Relaxed structures from a DFT study of these cases:
- atomic H on the Si-terminated PtSi(011) surface; axes b < a < c, 1.3 H atoms/nm²
- subsurface interstitial H under the Si-terminated PtSi(011) surface; axes b < a < c, 1.3 H atoms/nm²
- inward diffusion of H at the Si-terminated PtSi(011) surface; axes b < a < c, 1.3 H atoms/nm²
- outward diffusion of H at the Si-terminated PtSi(011) surface; axes b < a < c, 1.3 H atoms/nm²
- the transition state for diffusion of H into the Si-terminated PtSi(011) surface; axes b < a < c, 1.3 H atoms/nm²

They can include metastable forms, forms that only their symmetry keeps from distorting, and reference structures, such as a clean host or a free molecule. Many lattices were held, and may come from another functional. Learned potentials proposed many of the starting structures, and made any amorphous part.

A slab (1 H, 32 Pt and 32 Si atoms), relaxed in rev-vdW-DF2 with the first 20 atoms held:
65
Lattice="8.9815 0 0 -1.863 8.7861 0 0 0 24.9" pbc="T T F"
Si 0.197 2.176 5.5
Si 5.962 3.749 5.5
Si 3.756 6.569 5.5
Si 0.54 8.143 5.5
Pt 2.426 1.629 6.359
Pt 6.959 1.682 6.359
Pt 5.985 6.022 6.359
Pt 1.537 6.075 6.359
Pt -0.69 4.241 6.709
Pt 3.758 4.189 6.709
Pt -1.664 8.582 6.709
Pt 2.869 8.634 6.709
Si 4.755 2.121 7.567
Si 1.539 3.695 7.567
Si -0.667 6.514 7.567
Si 5.098 8.088 7.567
Si 1.659 0.991 8.597
Si 7.425 2.565 8.597
Si 5.218 5.384 8.597
Si 2.002 6.958 8.597
Pt 3.865 0.47 9.499
Pt 8.398 0.515 9.513
Pt 2.975 4.908 9.506
Pt 7.416 4.857 9.513
Pt 5.186 3.043 9.82
Pt 0.722 3.073 9.797
Pt -0.228 7.436 9.798
Pt 4.286 7.469 9.799
Si 6.172 0.957 10.636
Si 2.967 2.557 10.639
Si 0.747 5.347 10.627
Si 6.531 6.95 10.631
Si -0.136 1.426 11.732
Si 6.615 4.232 11.734
Si 3.425 5.807 11.731
Si 1.203 8.626 11.721
Pt -0.14 3.7 12.612
Pt -1.027 8.148 12.617
Pt 3.431 8.091 12.599
Pt 4.401 3.762 12.682
Pt 2.16 1.9 12.834
Pt 6.635 1.886 12.828
Pt 1.206 6.276 12.812
Pt 5.726 6.311 12.818
Si 4.417 1.429 13.717
Si 2.104 4.167 13.71
Si -1.009 5.846 13.726
Si 5.684 8.566 13.731
Si 1.222 0.358 14.911
Si 8.002 3.163 14.923
Si 2.581 7.553 14.898
Si 4.785 4.738 14.964
Pt 5.72 2.594 15.612
Pt 0.297 7.015 15.599
Pt 4.849 7.069 15.636
Pt 1.29 2.69 15.678
Pt 3.483 0.841 15.823
Pt 7.957 0.847 15.813
Pt 2.509 5.245 15.785
Pt 7.038 5.259 15.825
Si 3.522 3.136 16.704
Si 5.715 0.332 16.781
Si 0.289 4.733 16.781
Si 7.086 7.555 16.784
H 3.726 3.41 18.161

A slab (1 H, 32 Pt and 32 Si atoms), relaxed in rev-vdW-DF2 with the first 20 atoms held:
65
Lattice="8.9815 0 0 -1.863 8.7861 0 0 0 24.9" pbc="T T F"
Si 0.197 2.176 5.5
Si 5.962 3.749 5.5
Si 3.756 6.569 5.5
Si 0.54 8.143 5.5
Pt 2.426 1.629 6.359
Pt 6.959 1.682 6.359
Pt 5.985 6.022 6.359
Pt 1.537 6.075 6.359
Pt -0.69 4.241 6.709
Pt 3.758 4.189 6.709
Pt -1.664 8.582 6.709
Pt 2.869 8.634 6.709
Si 4.755 2.121 7.567
Si 1.539 3.695 7.567
Si -0.667 6.514 7.567
Si 5.098 8.088 7.567
Si 1.659 0.991 8.597
Si 7.425 2.565 8.597
Si 5.218 5.384 8.597
Si 2.002 6.958 8.597
Pt 3.86 0.465 9.529
Pt 8.397 0.514 9.499
Pt 2.977 4.913 9.513
Pt 7.413 4.858 9.537
Pt 5.189 3.043 9.771
Pt 0.722 3.076 9.812
Pt -0.238 7.431 9.783
Pt 4.285 7.462 9.811
Si 6.169 0.959 10.601
Si 2.97 2.561 10.646
Si 0.746 5.351 10.622
Si 6.527 6.955 10.653
Si -0.146 1.452 11.727
Si 1.194 8.625 11.735
Si 6.617 4.248 11.764
Si 3.417 5.791 11.768
Pt -0.144 3.721 12.646
Pt 4.385 3.699 12.562
Pt -1.037 8.165 12.579
Pt 3.396 8.064 12.661
Pt 6.612 1.853 12.768
Pt 1.169 6.269 12.788
Pt 5.69 6.318 12.811
Pt 2.145 1.921 12.861
Si 4.383 1.385 13.705
Si -1.065 5.88 13.746
Si 5.671 8.556 13.72
Si 2.181 4.213 13.755
H 4.848 3.814 14.333
Si 1.216 0.42 14.859
Si 8.016 3.262 14.926
Si 2.603 7.585 14.965
Pt 5.735 2.708 15.402
Pt 0.279 7.101 15.544
Pt 7.953 0.919 15.748
Pt 1.286 2.732 15.659
Pt 2.468 5.336 15.824
Pt 4.862 7.126 15.75
Pt 3.489 0.908 15.861
Pt 7.062 5.352 15.939
Si 4.769 4.756 16.319
Si 5.739 0.461 16.711
Si 0.303 4.801 16.782
Si 7.166 7.703 16.83
Si 3.314 3.013 17.077

A slab (1 H, 32 Pt and 32 Si atoms), relaxed in rev-vdW-DF2 with the first 20 atoms held:
65
Lattice="8.9815 0 0 -1.863 8.7861 0 0 0 24.9" pbc="T T F"
Si 0.197 2.176 5.5
Si 5.962 3.749 5.5
Si 3.756 6.569 5.5
Si 0.54 8.143 5.5
Pt 2.426 1.629 6.359
Pt 6.959 1.682 6.359
Pt 5.985 6.022 6.359
Pt 1.537 6.075 6.359
Pt -0.69 4.241 6.709
Pt 3.758 4.189 6.709
Pt -1.664 8.582 6.709
Pt 2.869 8.634 6.709
Si 4.755 2.121 7.567
Si 1.539 3.695 7.567
Si -0.667 6.514 7.567
Si 5.098 8.088 7.567
Si 1.659 0.991 8.597
Si 7.425 2.565 8.597
Si 5.218 5.384 8.597
Si 2.002 6.958 8.597
Pt 3.858 0.463 9.546
Pt 8.387 0.517 9.51
Pt 2.984 4.9 9.485
Pt 7.42 4.852 9.519
Pt 5.183 3.04 9.8
Pt 0.725 3.06 9.809
Pt -0.243 7.452 9.781
Pt 4.276 7.471 9.818
Si 6.158 0.955 10.642
Si 0.745 5.343 10.55
Si 6.527 6.954 10.627
Si 2.968 2.559 10.66
Si -0.137 1.426 11.738
Si 6.61 4.214 11.729
Si 3.405 5.83 11.72
Si 1.207 8.635 11.772
Pt -0.136 3.681 12.646
Pt 4.384 3.771 12.649
Pt -1.042 8.151 12.625
Pt 1.161 6.249 12.73
Pt 6.623 1.87 12.816
Pt 5.674 6.317 12.805
Pt 3.382 8.077 12.757
Pt 2.168 1.926 12.862
Si -1.084 5.789 13.627
Si 4.411 1.464 13.765
Si 2.132 4.209 13.781
Si 5.695 8.577 13.759
H 0.746 6.799 14.368
Si 4.839 4.789 14.943
Si 1.275 0.353 14.968
Si 8.049 3.205 14.955
Si 2.662 7.604 15.117
Pt 5.769 2.65 15.591
Pt 1.337 2.714 15.668
Pt 4.943 7.099 15.695
Pt 7.996 0.893 15.833
Pt 7.15 5.338 15.811
Pt 3.531 0.913 15.904
Pt 2.587 5.272 15.896
Pt 0.394 7.118 16.013
Si 3.585 3.195 16.818
Si 5.804 0.434 16.869
Si 0.342 4.727 16.875
Si 7.087 7.635 16.887

A slab (1 H, 32 Pt and 32 Si atoms), relaxed in rev-vdW-DF2 with the first 20 atoms held:
65
Lattice="8.9815 0 0 -1.863 8.7861 0 0 0 24.9" pbc="T T F"
Si 0.197 2.176 5.5
Si 5.962 3.749 5.5
Si 3.756 6.569 5.5
Si 0.54 8.143 5.5
Pt 2.426 1.629 6.359
Pt 6.959 1.682 6.359
Pt 5.985 6.022 6.359
Pt 1.537 6.075 6.359
Pt -0.69 4.241 6.709
Pt 3.758 4.189 6.709
Pt -1.664 8.582 6.709
Pt 2.869 8.634 6.709
Si 4.755 2.121 7.567
Si 1.539 3.695 7.567
Si -0.667 6.514 7.567
Si 5.098 8.088 7.567
Si 1.659 0.991 8.597
Si 7.425 2.565 8.597
Si 5.218 5.384 8.597
Si 2.002 6.958 8.597
Pt 3.866 0.458 9.522
Pt 2.977 4.909 9.543
Pt 8.417 0.539 9.557
Pt 7.393 4.858 9.583
Pt 5.186 3.007 9.73
Pt 0.688 3.117 9.793
Pt -0.221 7.446 9.804
Pt 4.293 7.49 9.804
Si 2.898 2.516 10.557
Si 6.537 6.978 10.638
Si 6.206 0.976 10.694
Si 0.76 5.381 10.666
H 4.561 3.286 11.329
Si -0.085 1.483 11.775
Si 3.484 5.835 11.794
Si 1.246 8.673 11.769
Si 6.73 4.32 11.863
Pt 3.471 8.15 12.637
Pt -0.044 3.759 12.704
Pt -0.968 8.215 12.67
Pt 2.25 1.997 12.817
Pt 1.255 6.329 12.848
Pt 5.791 6.404 12.847
Pt 6.716 1.958 12.9
Pt 4.529 3.9 12.981
Si 4.471 1.498 13.773
Si 2.185 4.248 13.829
Si -0.95 5.929 13.801
Si 5.725 8.624 13.785
Si 1.282 0.41 14.943
Si 8.045 3.232 15.001
Si 2.636 7.598 14.961
Si 4.836 4.834 15.216
Pt 1.344 2.735 15.678
Pt 5.774 2.652 15.674
Pt 0.357 7.077 15.676
Pt 4.914 7.165 15.732
Pt 3.53 0.909 15.865
Pt 8.012 0.912 15.86
Pt 2.556 5.319 15.94
Pt 7.11 5.343 15.914
Si 5.769 0.416 16.857
Si 3.532 3.173 16.873
Si 0.345 4.79 16.882
Si 7.169 7.652 16.851

A slab (1 H, 32 Pt and 32 Si atoms), relaxed in rev-vdW-DF2 with the first 20 atoms held:
65
Lattice="8.9815 0 0 -1.863 8.7861 0 0 0 24.9" pbc="T T F"
Si 0.197 2.176 5.5
Si 5.962 3.749 5.5
Si 3.756 6.569 5.5
Si 0.54 8.143 5.5
Pt 2.426 1.629 6.359
Pt 6.959 1.682 6.359
Pt 5.985 6.022 6.359
Pt 1.537 6.075 6.359
Pt -0.69 4.241 6.709
Pt 3.758 4.189 6.709
Pt -1.664 8.582 6.709
Pt 2.869 8.634 6.709
Si 4.755 2.121 7.567
Si 1.539 3.695 7.567
Si -0.667 6.514 7.567
Si 5.098 8.088 7.567
Si 1.659 0.991 8.597
Si 7.425 2.565 8.597
Si 5.218 5.384 8.597
Si 2.002 6.958 8.597
Pt 2.987 4.907 9.528
Pt 3.845 0.449 9.555
Pt 8.397 0.545 9.58
Pt 7.417 4.859 9.553
Pt 0.75 3.1 9.729
Pt 5.176 3.029 9.809
Pt -0.271 7.461 9.794
Pt 4.276 7.463 9.803
Si 6.143 0.944 10.638
Si 0.76 5.41 10.558
Si 2.952 2.525 10.698
Si 6.503 6.933 10.666
H 0.008 3.29 11.276
Si 6.616 4.183 11.808
Si 3.386 5.772 11.765
Si 1.156 8.567 11.771
Si -0.206 1.304 11.868
Pt 4.357 3.703 12.644
Pt -1.057 8.05 12.7
Pt 3.362 8.033 12.67
Pt 6.55 1.797 12.846
Pt 1.136 6.158 12.8
Pt 2.1 1.817 12.903
Pt 5.673 6.259 12.851
Pt -0.253 3.566 13.011
Si 4.359 1.401 13.782
Si 2.095 4.112 13.763
Si -1.078 5.779 13.838
Si 5.605 8.492 13.806
Si 2.493 7.457 14.944
Si 1.128 0.248 15.001
Si 4.722 4.64 14.968
Si 7.877 3.066 15.236
Pt 5.614 2.498 15.733
Pt 1.227 2.597 15.657
Pt 0.232 6.911 15.675
Pt 4.757 6.978 15.683
Pt 7.854 0.731 15.914
Pt 3.391 0.768 15.855
Pt 2.468 5.154 15.858
Pt 6.93 5.196 15.949
Si 5.603 0.193 16.854
Si 3.408 3.064 16.854
Si 0.258 4.684 16.873
Si 6.99 7.466 16.893

A slab (1 H, 32 Pt and 32 Si atoms), relaxed in rev-vdW-DF2 with the first 20 atoms held:
65
Lattice="8.9815 0 0 -1.863 8.7861 0 0 0 24.9" pbc="T T F"
Si 0.197 2.176 5.5
Si 5.962 3.749 5.5
Si 3.756 6.569 5.5
Si 0.54 8.143 5.5
Pt 2.426 1.629 6.359
Pt 6.959 1.682 6.359
Pt 5.985 6.022 6.359
Pt 1.537 6.075 6.359
Pt -0.69 4.241 6.709
Pt 3.758 4.189 6.709
Pt -1.664 8.582 6.709
Pt 2.869 8.634 6.709
Si 4.755 2.121 7.567
Si 1.539 3.695 7.567
Si -0.667 6.514 7.567
Si 5.098 8.088 7.567
Si 1.659 0.991 8.597
Si 7.425 2.565 8.597
Si 5.218 5.384 8.597
Si 2.002 6.958 8.597
Pt 2.947 4.881 9.426
Pt 3.87 0.458 9.53
Pt 8.388 0.515 9.502
Pt 7.417 4.853 9.534
Pt 5.185 3.044 9.785
Pt 0.729 3.059 9.831
Pt -0.237 7.443 9.789
Pt 4.287 7.439 9.858
Si 6.171 0.955 10.625
Si 0.728 5.345 10.606
Si 2.983 2.553 10.66
Si 6.538 6.95 10.683
Si 3.374 5.792 11.628
Si -0.129 1.44 11.726
Si 6.654 4.235 11.754
Si 1.215 8.656 11.752
Pt 4.418 3.806 12.595
Pt -1.007 8.176 12.623
Pt -0.121 3.695 12.674
Pt 3.412 8.107 12.699
Pt 6.625 1.883 12.808
Pt 1.213 6.288 12.762
Pt 2.185 1.926 12.87
Pt 5.825 6.318 12.962
H 4.12 6.66 13.345
Si 2.15 4.208 13.74
Si 4.43 1.508 13.777
Si -0.925 5.852 13.787
Si 5.761 8.638 13.785
Si 1.265 0.381 14.949
Si 8.019 3.179 14.963
Si 4.822 4.759 14.971
Si 2.606 7.612 15.036
Pt 5.756 2.627 15.641
Pt 0.331 7.028 15.641
Pt 1.322 2.722 15.657
Pt 2.572 5.275 15.822
Pt 4.89 7.116 15.779
Pt 3.499 0.912 15.885
Pt 7.997 0.876 15.871
Pt 7.066 5.287 15.867
Si 3.538 3.198 16.841
Si 0.335 4.752 16.82
Si 7.133 7.58 16.846
Si 5.753 0.39 16.861

A slab (1 H, 32 Pt and 32 Si atoms), relaxed in rev-vdW-DF2 with the first 20 atoms held:
65
Lattice="8.9815 0 0 -1.863 8.7861 0 0 0 24.9" pbc="T T F"
Si 0.197 2.176 5.5
Si 5.962 3.749 5.5
Si 3.756 6.569 5.5
Si 0.54 8.143 5.5
Pt 2.426 1.629 6.359
Pt 6.959 1.682 6.359
Pt 5.985 6.022 6.359
Pt 1.537 6.075 6.359
Pt -0.69 4.241 6.709
Pt 3.758 4.189 6.709
Pt -1.664 8.582 6.709
Pt 2.869 8.634 6.709
Si 4.755 2.121 7.567
Si 1.539 3.695 7.567
Si -0.667 6.514 7.567
Si 5.098 8.088 7.567
Si 1.659 0.991 8.597
Si 7.425 2.565 8.597
Si 5.218 5.384 8.597
Si 2.002 6.958 8.597
Pt 3.87 0.467 9.511
Pt 8.374 0.515 9.485
Pt 2.974 4.9 9.493
Pt 7.425 4.853 9.562
Pt 5.189 3.046 9.798
Pt 0.723 3.057 9.834
Pt -0.246 7.458 9.758
Pt 4.281 7.458 9.822
Si 6.157 0.95 10.63
Si 0.762 5.351 10.579
Si 2.975 2.555 10.657
Si 6.515 6.939 10.657
Si -0.184 1.47 11.701
Si 3.439 5.796 11.727
Si 1.227 8.659 11.728
Si 6.626 4.216 11.773
H -0.448 6.6 12.461
Pt -1.069 8.238 12.534
Pt 4.391 3.737 12.634
Pt -0.158 3.661 12.744
Pt 3.403 8.055 12.664
Pt 6.598 1.851 12.822
Pt 1.23 6.202 12.802
Pt 2.166 1.895 12.863
Pt 5.726 6.281 12.89
Si 4.402 1.422 13.766
Si 2.134 4.133 13.77
Si 5.647 8.542 13.763
Si -1.087 5.682 13.903
Si 1.179 0.287 14.923
Si 2.529 7.485 14.949
Si 7.948 3.074 15.018
Si 4.748 4.682 14.959
Pt 0.238 6.922 15.604
Pt 5.674 2.542 15.665
Pt 1.26 2.618 15.664
Pt 4.808 7.008 15.668
Pt 3.433 0.796 15.84
Pt 7.911 0.768 15.861
Pt 2.49 5.183 15.857
Pt 6.965 5.168 15.992
Si 5.668 0.252 16.824
Si 3.47 3.088 16.833
Si 0.274 4.651 16.833
Si 7.035 7.49 16.845

A slab (1 H, 32 Pt and 32 Si atoms), relaxed in rev-vdW-DF2 with the first 20 atoms held:
65
Lattice="8.9815 0 0 -1.863 8.7861 0 0 0 24.9" pbc="T T F"
Si 0.197 2.176 5.5
Si 5.962 3.749 5.5
Si 3.756 6.569 5.5
Si 0.54 8.143 5.5
Pt 2.426 1.629 6.359
Pt 6.959 1.682 6.359
Pt 5.985 6.022 6.359
Pt 1.537 6.075 6.359
Pt -0.69 4.241 6.709
Pt 3.758 4.189 6.709
Pt -1.664 8.582 6.709
Pt 2.869 8.634 6.709
Si 4.755 2.121 7.567
Si 1.539 3.695 7.567
Si -0.667 6.514 7.567
Si 5.098 8.088 7.567
Si 1.659 0.991 8.597
Si 7.425 2.565 8.597
Si 5.218 5.384 8.597
Si 2.002 6.958 8.597
Pt 3.861 0.47 9.515
Pt 8.398 0.521 9.514
Pt 2.976 4.911 9.51
Pt 7.42 4.857 9.508
Pt 5.186 3.041 9.81
Pt 0.729 3.077 9.798
Pt -0.226 7.435 9.793
Pt 4.286 7.475 9.805
Si 6.168 0.96 10.647
Si 0.75 5.351 10.633
Si 6.531 6.945 10.627
Si 2.966 2.55 10.657
Si -0.138 1.439 11.73
Si 6.62 4.231 11.724
Si 3.418 5.825 11.729
Si 1.204 8.633 11.735
Pt -0.139 3.714 12.604
Pt 4.396 3.76 12.616
Pt -1.029 8.141 12.572
Pt 3.413 8.1 12.636
Pt 6.632 1.879 12.846
Pt 1.213 6.272 12.825
Pt 5.719 6.301 12.822
Pt 2.159 1.903 12.877
Si -1.005 5.852 13.724
Si 5.687 8.558 13.722
Si 4.412 1.461 13.768
Si 2.128 4.17 13.752
Si 1.217 0.326 14.853
Si 7.993 3.159 14.902
Si 4.786 4.746 14.884
Si 2.556 7.562 14.942
Pt 5.726 2.617 15.629
Pt 1.237 2.669 15.648
Pt 0.295 7.002 15.616
Pt 4.84 7.081 15.618
Pt 7.962 0.833 15.8
Pt 2.541 5.221 15.831
Pt 7.039 5.258 15.815
Pt 3.473 0.862 15.882
Si 5.728 0.351 16.78
Si 0.303 4.717 16.778
Si 7.077 7.55 16.794
H 2.462 1.953 16.964
Si 3.767 3.368 17.003

A slab (1 H, 32 Pt and 32 Si atoms), relaxed in rev-vdW-DF2 with the first 20 atoms held:
65
Lattice="8.9815 0 0 -1.863 8.7861 0 0 0 24.9" pbc="T T F"
Si 0.197 2.176 5.5
Si 5.962 3.749 5.5
Si 3.756 6.569 5.5
Si 0.54 8.143 5.5
Pt 2.426 1.629 6.359
Pt 6.959 1.682 6.359
Pt 5.985 6.022 6.359
Pt 1.537 6.075 6.359
Pt -0.69 4.241 6.709
Pt 3.758 4.189 6.709
Pt -1.664 8.582 6.709
Pt 2.869 8.634 6.709
Si 4.755 2.121 7.567
Si 1.539 3.695 7.567
Si -0.667 6.514 7.567
Si 5.098 8.088 7.567
Si 1.659 0.991 8.597
Si 7.425 2.565 8.597
Si 5.218 5.384 8.597
Si 2.002 6.958 8.597
Pt 3.862 0.475 9.51
Pt 8.402 0.521 9.518
Pt 7.435 4.85 9.485
Pt 2.976 4.916 9.546
Pt 0.73 3.085 9.801
Pt 5.189 3.053 9.818
Pt -0.217 7.442 9.809
Pt 4.268 7.481 9.779
Si 6.534 6.948 10.548
Si 6.161 0.959 10.629
Si 2.972 2.564 10.641
Si 0.741 5.353 10.658
Si -0.121 1.446 11.729
Si 6.617 4.245 11.72
Si 1.209 8.626 11.739
Si 3.416 5.814 11.771
Pt -0.147 3.714 12.649
Pt 3.424 8.112 12.626
Pt -0.998 8.158 12.646
Pt 5.742 6.352 12.732
Pt 2.179 1.921 12.816
Pt 6.609 1.928 12.808
Pt 4.413 3.805 12.759
Pt 1.192 6.267 12.856
Si 5.724 8.648 13.625
Si 4.404 1.438 13.76
Si 2.115 4.171 13.764
Si -1.045 5.828 13.781
H 5.139 6.654 14.376
Si 7.933 3.06 14.942
Si 1.167 0.25 14.954
Si 2.557 7.469 14.966
Si 4.73 4.611 15.118
Pt 1.239 2.595 15.588
Pt 5.694 2.482 15.695
Pt 0.256 6.92 15.663
Pt 7.874 0.687 15.808
Pt 3.419 0.782 15.834
Pt 2.472 5.15 15.901
Pt 6.997 5.163 15.897
Pt 4.739 6.928 16.02
Si 0.254 4.618 16.814
Si 5.614 0.27 16.888
Si 3.413 3.023 16.866
Si 7.066 7.474 16.876

A slab (1 H, 32 Pt and 32 Si atoms), relaxed in rev-vdW-DF2 with the first 20 atoms held:
65
Lattice="8.9815 0 0 -1.863 8.7861 0 0 0 24.9" pbc="T T F"
Si 0.197 2.176 5.5
Si 5.962 3.749 5.5
Si 3.756 6.569 5.5
Si 0.54 8.143 5.5
Pt 2.426 1.629 6.359
Pt 6.959 1.682 6.359
Pt 5.985 6.022 6.359
Pt 1.537 6.075 6.359
Pt -0.69 4.241 6.709
Pt 3.758 4.189 6.709
Pt -1.664 8.582 6.709
Pt 2.869 8.634 6.709
Si 4.755 2.121 7.567
Si 1.539 3.695 7.567
Si -0.667 6.514 7.567
Si 5.098 8.088 7.567
Si 1.659 0.991 8.597
Si 7.425 2.565 8.597
Si 5.218 5.384 8.597
Si 2.002 6.958 8.597
Pt 3.861 0.464 9.506
Pt 8.399 0.518 9.511
Pt 2.977 4.913 9.515
Pt 7.42 4.864 9.514
Pt 5.197 3.043 9.794
Pt 0.726 3.083 9.803
Pt -0.235 7.433 9.812
Pt 4.288 7.47 9.796
Si 6.173 0.958 10.636
Si 2.971 2.551 10.625
Si 0.747 5.352 10.65
Si 6.525 6.943 10.655
Si -0.14 1.43 11.73
Si 6.626 4.238 11.734
Si 3.423 5.829 11.732
Si 1.198 8.622 11.722
Pt -0.144 3.706 12.631
Pt 4.395 3.745 12.577
Pt 3.421 8.105 12.601
Pt -1.024 8.15 12.619
Pt 2.161 1.907 12.818
Pt 6.637 1.876 12.831
Pt 1.213 6.271 12.853
Pt 5.719 6.294 12.873
Si 4.416 1.455 13.723
Si 2.128 4.161 13.723
Si -1.009 5.853 13.766
Si 5.688 8.558 13.755
Si 1.225 0.347 14.885
Si 7.977 3.163 14.938
Si 4.775 4.711 14.858
Si 2.568 7.545 14.9
Pt 5.716 2.601 15.62
Pt 1.28 2.682 15.615
Pt 0.302 7.005 15.637
Pt 4.794 7.058 15.639
Pt 7.965 0.822 15.836
Pt 3.479 0.857 15.814
Pt 2.539 5.22 15.804
Pt 7.032 5.247 15.871
Si 5.725 0.316 16.777
Si 3.517 3.149 16.794
Si 0.304 4.737 16.778
H 6.052 6.366 16.965
Si 7.331 7.762 17.012

A slab (1 H, 32 Pt and 32 Si atoms), relaxed in rev-vdW-DF2 with the first 20 atoms held:
65
Lattice="8.9815 0 0 -1.863 8.7861 0 0 0 24.9" pbc="T T F"
Si 0.197 2.176 5.5
Si 5.962 3.749 5.5
Si 3.756 6.569 5.5
Si 0.54 8.143 5.5
Pt 2.426 1.629 6.359
Pt 6.959 1.682 6.359
Pt 5.985 6.022 6.359
Pt 1.537 6.075 6.359
Pt -0.69 4.241 6.709
Pt 3.758 4.189 6.709
Pt -1.664 8.582 6.709
Pt 2.869 8.634 6.709
Si 4.755 2.121 7.567
Si 1.539 3.695 7.567
Si -0.667 6.514 7.567
Si 5.098 8.088 7.567
Si 1.659 0.991 8.597
Si 7.425 2.565 8.597
Si 5.218 5.384 8.597
Si 2.002 6.958 8.597
Pt 3.859 0.462 9.521
Pt 8.398 0.514 9.503
Pt 2.968 4.91 9.505
Pt 7.424 4.861 9.515
Pt 5.189 3.049 9.788
Pt 0.727 3.075 9.812
Pt -0.231 7.435 9.804
Pt 4.282 7.464 9.806
Si 6.166 0.956 10.613
Si 2.974 2.553 10.64
Si 0.741 5.348 10.636
Si 6.53 6.951 10.639
Si -0.14 1.422 11.73
Si 6.628 4.248 11.734
Si 3.407 5.829 11.73
Si 1.198 8.626 11.742
Pt -0.142 3.696 12.632
Pt 4.392 3.765 12.591
Pt 3.411 8.096 12.639
Pt -1.031 8.15 12.636
Pt 2.162 1.91 12.839
Pt 6.618 1.886 12.779
Pt 1.184 6.268 12.822
Pt 5.713 6.311 12.831
Si 4.417 1.467 13.736
Si 2.127 4.18 13.718
Si 5.692 8.591 13.721
Si -1.036 5.827 13.784
Si 1.228 0.368 14.916
Si 7.983 3.185 14.935
Si 4.809 4.76 14.899
Si 2.564 7.566 14.928
Pt 5.72 2.61 15.564
Pt 1.288 2.708 15.632
Pt 0.3 7.018 15.613
Pt 4.851 7.102 15.578
Pt 3.471 0.873 15.836
Pt 7.963 0.861 15.812
Pt 2.553 5.253 15.789
Pt 7.035 5.268 16.038
Si 5.731 0.335 16.764
Si 3.543 3.17 16.792
Si 0.35 4.741 16.761
Si 7.12 7.61 16.833
H 6.392 5.023 17.523

A slab (1 H, 32 Pt and 32 Si atoms), relaxed in rev-vdW-DF2 with the first 20 atoms held:
65
Lattice="8.9815 0 0 -1.863 8.7861 0 0 0 24.9" pbc="T T F"
Si 0.197 2.176 5.5
Si 5.962 3.749 5.5
Si 3.756 6.569 5.5
Si 0.54 8.143 5.5
Pt 2.426 1.629 6.359
Pt 6.959 1.682 6.359
Pt 5.985 6.022 6.359
Pt 1.537 6.075 6.359
Pt -0.69 4.241 6.709
Pt 3.758 4.189 6.709
Pt -1.664 8.582 6.709
Pt 2.869 8.634 6.709
Si 4.755 2.121 7.567
Si 1.539 3.695 7.567
Si -0.667 6.514 7.567
Si 5.098 8.088 7.567
Si 1.659 0.991 8.597
Si 7.425 2.565 8.597
Si 5.218 5.384 8.597
Si 2.002 6.958 8.597
Pt 2.986 4.907 9.525
Pt 7.418 4.858 9.548
Pt 3.846 0.446 9.556
Pt 8.395 0.547 9.586
Pt 0.754 3.098 9.727
Pt 5.173 3.03 9.81
Pt -0.274 7.463 9.796
Pt 4.277 7.463 9.803
Si 6.142 0.945 10.64
Si 0.762 5.414 10.557
Si 2.954 2.52 10.699
Si 6.502 6.931 10.665
H 0.085 3.402 11.288
Si 6.616 4.178 11.805
Si 3.385 5.771 11.767
Si 1.155 8.565 11.773
Si -0.204 1.306 11.871
Pt 4.355 3.701 12.644
Pt -1.058 8.048 12.707
Pt 3.363 8.031 12.671
Pt 6.546 1.794 12.849
Pt 1.136 6.158 12.803
Pt 5.673 6.257 12.848
Pt 2.097 1.814 12.904
Pt -0.257 3.56 13.012
Si 4.358 1.4 13.785
Si 2.09 4.107 13.767
Si -1.079 5.776 13.838
Si 5.608 8.491 13.806
Si 2.49 7.453 14.943
Si 1.127 0.246 15.007
Si 4.72 4.636 14.968
Si 7.876 3.062 15.244
Pt 5.613 2.496 15.738
Pt 1.227 2.593 15.663
Pt 0.231 6.908 15.68
Pt 4.755 6.975 15.678
Pt 7.851 0.727 15.919
Pt 3.391 0.765 15.858
Pt 2.467 5.15 15.86
Pt 6.929 5.194 15.949
Si 5.601 0.189 16.855
Si 3.408 3.062 16.857
Si 0.257 4.682 16.878
Si 6.988 7.462 16.893
